Relaxed structures from a DFT study of the etch step (*O)Si(CH3)3 + HF(g) + H2O(g) → *OH + H2O(g) + SiF(CH3)3(g) (HF breaking the last Si-O back bond, with H2O as the proton's relay) on α-cristobalite SiO2(101) with 2.4 OSiMe3 and 2.4 OH per nm²

They can include metastable forms and reference structures, such as a clean host or a free molecule. Learned potentials proposed many of the starting structures, and made any amorphous part.

A slab (C9H40O64Si35), relaxed in r2SCAN+rVV10 with the first 40 atoms held:
148
Lattice="12.8567 0 0 -2.0524 12.6918 0 0 0 27.5" pbc="T T F"
H 7.08 2.814 6
H 3.353 5.987 6
H -0.375 9.16 6
H 8.755 12.333 6
H 1.73 0.184 6.474
H 10.859 3.357 6.474
H 7.132 6.53 6.474
H 3.405 9.703 6.474
O 5.86 1.102 7.332
O 2.133 4.275 7.332
O 11.262 7.448 7.332
O 7.535 10.621 7.332
Si 6.589 2.542 7.355
Si 2.862 5.715 7.355
Si -0.866 8.888 7.355
Si 8.264 12.061 7.355
Si 2.254 0.295 7.843
O 9.267 0.518 7.773
Si 11.383 3.467 7.843
O 5.539 3.691 7.773
Si 7.656 6.64 7.843
O 1.812 6.864 7.773
Si 3.929 9.813 7.843
O 10.941 10.037 7.773
O 0 2.816 7.898
O 9.129 5.989 7.898
O 5.402 9.162 7.898
O 1.675 12.335 7.898
Si 5.232 0.017 8.345
O 2.383 1.84 8.29
Si 1.505 3.19 8.345
O 11.512 5.013 8.29
Si 10.634 6.363 8.345
O 7.785 8.186 8.29
Si 6.907 9.536 8.345
O 4.058 11.358 8.29
O 7.806 2.577 8.414
O 4.078 5.75 8.414
O 0.351 8.923 8.414
O 9.481 12.096 8.414
Si 9.103 1.721 8.839
Si 1.651 8.069 8.847
O 10.409 2.672 8.866
Si 5.378 4.892 8.853
O 6.681 5.846 8.865
O 2.955 9.02 8.865
Si 10.776 11.238 8.852
O -0.774 12.189 8.865
O 5.304 0.621 9.839
O 1.512 3.802 9.846
O 10.677 6.987 9.831
O 6.93 10.17 9.828
O 8.873 1.134 10.319
O 1.453 7.505 10.345
O 10.547 10.671 10.347
O 5.185 4.321 10.351
Si 4.68 0.339 11.296
O 0.18 2.075 11.307
Si 0.942 3.502 11.327
O 9.308 5.261 11.256
Si 10.055 6.696 11.287
O 5.568 8.45 11.264
Si 6.333 9.879 11.293
O 1.83 11.623 11.259
O 3.655 1.539 11.63
O 9.011 7.869 11.651
O 5.294 11.044 11.702
Si 9.458 1.294 11.813
O -0.101 4.658 11.769
O 10.916 0.614 11.907
Si 5.731 4.47 11.869
Si 1.997 7.67 11.858
O -0.266 10.151 11.926
Si -1.745 10.791 11.859
O 7.205 3.826 12.008
O 3.469 7.028 12.005
O 9.615 2.845 12.243
Si 8.737 4.202 12.344
O 5.843 6.022 12.309
O 2.112 9.214 12.327
Si 1.237 10.574 12.346
O -1.627 12.333 12.34
O 5.829 0.325 12.436
Si 12.42 1.006 12.36
O 2.139 3.515 12.412
O 11.233 6.694 12.395
Si 5.001 7.395 12.358
O 7.525 9.889 12.381
O 8.438 0.541 12.807
Si 3.461 2.656 12.782
O 4.725 3.666 12.844
Si -0.291 5.876 12.816
O 0.982 6.869 12.822
Si 8.828 9.018 12.783
O 10.13 9.968 12.843
Si 5.129 12.211 12.815
O 8.803 4.82 13.844
O 1.326 11.186 13.843
O 12.48 1.586 13.875
O 5.212 7.997 13.859
H 12.231 2.502 14.032
H 4.859 8.874 14.047
H 1.141 12.123 13.971
O 3.277 1.883 14.177
H 9.649 5.155 14.157
O -0.5 5.303 14.314
O 8.627 8.359 14.252
O 5.04 11.566 14.286
H 7.787 7.908 14.393
H 8.084 12.076 14.682
H -0.512 8.406 14.875
H 10.74 7.805 15.296
H 7.868 10.441 15.315
H 8.002 1.602 15.45
H 2.004 6.74 15.455
C 7.666 11.495 15.508
C -1.07 7.814 15.606
Si 5.852 11.837 15.724
Si 3.309 2.065 15.829
H 5.486 3.245 15.85
H 1.153 3.264 15.816
H 4.152 4.391 15.795
Si -0.356 6.107 15.784
H 4.723 0.038 15.942
C 7.663 0.921 16.236
H 0.928 1.572 16.239
C 4.485 3.448 16.237
C 1.444 6.232 16.244
C 1.575 2.438 16.392
H 1.908 5.261 16.418
H 8.212 11.774 16.414
H 1.023 12.371 16.445
C 3.871 0.426 16.507
H 6.621 1.152 16.459
H -1.013 8.345 16.561
H 5.254 9.617 16.639
H 10.478 5.025 16.717
C 5.082 10.655 16.938
H 11.919 4.053 17.034
C 11.535 5.075 16.993
H 4.002 10.809 17.009
H 8.25 1.138 17.132
H 1.555 6.821 17.159
H 4.563 3.597 17.317
H 1.545 2.711 17.451
H 4.169 0.506 17.556
H 5.506 10.782 17.937
H 11.591 5.494 18.001

A slab (C9H40O64Si35), relaxed in r2SCAN+rVV10 with the first 40 atoms held:
148
Lattice="12.8567 0 0 -2.0524 12.6918 0 0 0 27.5" pbc="T T F"
H 7.08 2.814 6
H 3.353 5.987 6
H -0.375 9.16 6
H 8.755 12.333 6
H 1.73 0.184 6.474
H 10.859 3.357 6.474
H 7.132 6.53 6.474
H 3.405 9.703 6.474
O 5.86 1.102 7.332
O 2.133 4.275 7.332
O 11.262 7.448 7.332
O 7.535 10.621 7.332
Si 6.589 2.542 7.355
Si 2.862 5.715 7.355
Si -0.866 8.888 7.355
Si 8.264 12.061 7.355
Si 2.254 0.295 7.843
O 9.267 0.518 7.773
Si 11.383 3.467 7.843
O 5.539 3.691 7.773
Si 7.656 6.64 7.843
O 1.812 6.864 7.773
Si 3.929 9.813 7.843
O 10.941 10.037 7.773
O 0 2.816 7.898
O 9.129 5.989 7.898
O 5.402 9.162 7.898
O 1.675 12.335 7.898
Si 5.232 0.017 8.345
O 2.383 1.84 8.29
Si 1.505 3.19 8.345
O 11.512 5.013 8.29
Si 10.634 6.363 8.345
O 7.785 8.186 8.29
Si 6.907 9.536 8.345
O 4.058 11.358 8.29
O 7.806 2.577 8.414
O 4.078 5.75 8.414
O 0.351 8.923 8.414
O 9.481 12.096 8.414
Si 9.102 1.721 8.839
Si 1.651 8.069 8.848
O 10.409 2.671 8.866
Si 5.378 4.892 8.853
O 6.682 5.846 8.864
O 2.956 9.019 8.865
Si 10.776 11.237 8.853
O -0.774 12.19 8.865
O 5.293 0.623 9.84
O 1.512 3.803 9.848
O 10.664 6.987 9.832
O 6.952 10.17 9.823
O 8.86 1.132 10.317
O 1.452 7.508 10.348
O 10.556 10.666 10.347
O 5.19 4.324 10.354
O 5.582 8.436 11.241
Si 4.682 0.332 11.301
O 0.185 2.072 11.301
Si 0.947 3.499 11.33
O 9.325 5.249 11.272
Si 10.056 6.693 11.294
Si 6.338 9.868 11.277
O 1.832 11.616 11.265
O 3.658 1.524 11.662
O 9.007 7.857 11.675
O 5.283 11.029 11.651
Si 9.454 1.274 11.808
O -0.097 4.649 11.788
O 10.918 0.602 11.872
Si 5.736 4.472 11.873
Si 2.004 7.671 11.859
O -0.265 10.151 11.947
Si -1.743 10.789 11.862
O 7.21 3.83 12.012
O 3.477 7.03 11.995
Si 12.413 1.001 12.344
O 9.608 2.822 12.253
O 5.845 6.022 12.32
Si 5.008 7.399 12.35
O 2.114 9.212 12.336
O -1.627 12.333 12.338
O 5.843 0.316 12.428
O 2.143 3.507 12.417
Si 8.744 4.189 12.353
O 11.249 6.703 12.385
O 7.517 9.89 12.378
Si 1.242 10.573 12.36
O 8.451 0.496 12.8
Si 3.467 2.656 12.799
O 4.73 3.667 12.845
Si -0.285 5.88 12.822
O 0.997 6.861 12.825
Si 8.82 9.022 12.791
O 10.122 9.972 12.842
Si 5.134 12.176 12.784
O 5.214 8.026 13.841
O 12.444 1.581 13.859
O 8.819 4.799 13.857
O 1.343 11.191 13.855
H 12.195 2.497 14.011
H 4.915 8.929 13.999
H 1.164 12.129 13.985
O 3.291 1.91 14.212
H 9.678 5.088 14.181
O 5.045 11.47 14.228
O -0.509 5.329 14.326
O 8.611 8.391 14.27
H 7.774 7.934 14.411
H -0.514 8.448 14.804
H 8.023 12.052 14.923
H 10.727 7.872 15.219
H 6.509 1.341 15.548
H 8.247 1.599 15.459
H 1.982 6.748 15.482
C -1.087 7.88 15.541
H 1.043 3.404 15.629
H 7.711 10.441 15.574
H 4.04 4.53 15.701
C 7.51 11.505 15.718
Si 5.691 11.884 15.713
Si 3.193 2.209 15.847
Si -0.396 6.173 15.778
C 7.468 1.023 15.964
H 5.363 3.403 15.977
H 0.79 1.733 16.127
C 4.329 3.628 16.247
C 1.427 2.607 16.27
C 1.39 6.302 16.286
H 4.694 0.308 16.381
H 1.835 5.342 16.543
H -1.037 8.435 16.483
H 0.948 12.515 16.47
C 3.7 0.633 16.693
H 10.396 5.167 16.712
H 7.964 11.802 16.668
H 5.002 9.769 16.766
C 4.782 10.826 16.942
H 3.701 10.957 16.865
H 7.48 1.299 17.021
C 11.453 5.188 16.993
H 11.805 4.156 17.057
H 1.478 6.955 17.158
H 1.337 2.936 17.309
H 4.303 3.865 17.314
H 3.718 0.762 17.778
H 11.514 5.625 17.992
H 5.079 11.056 17.968
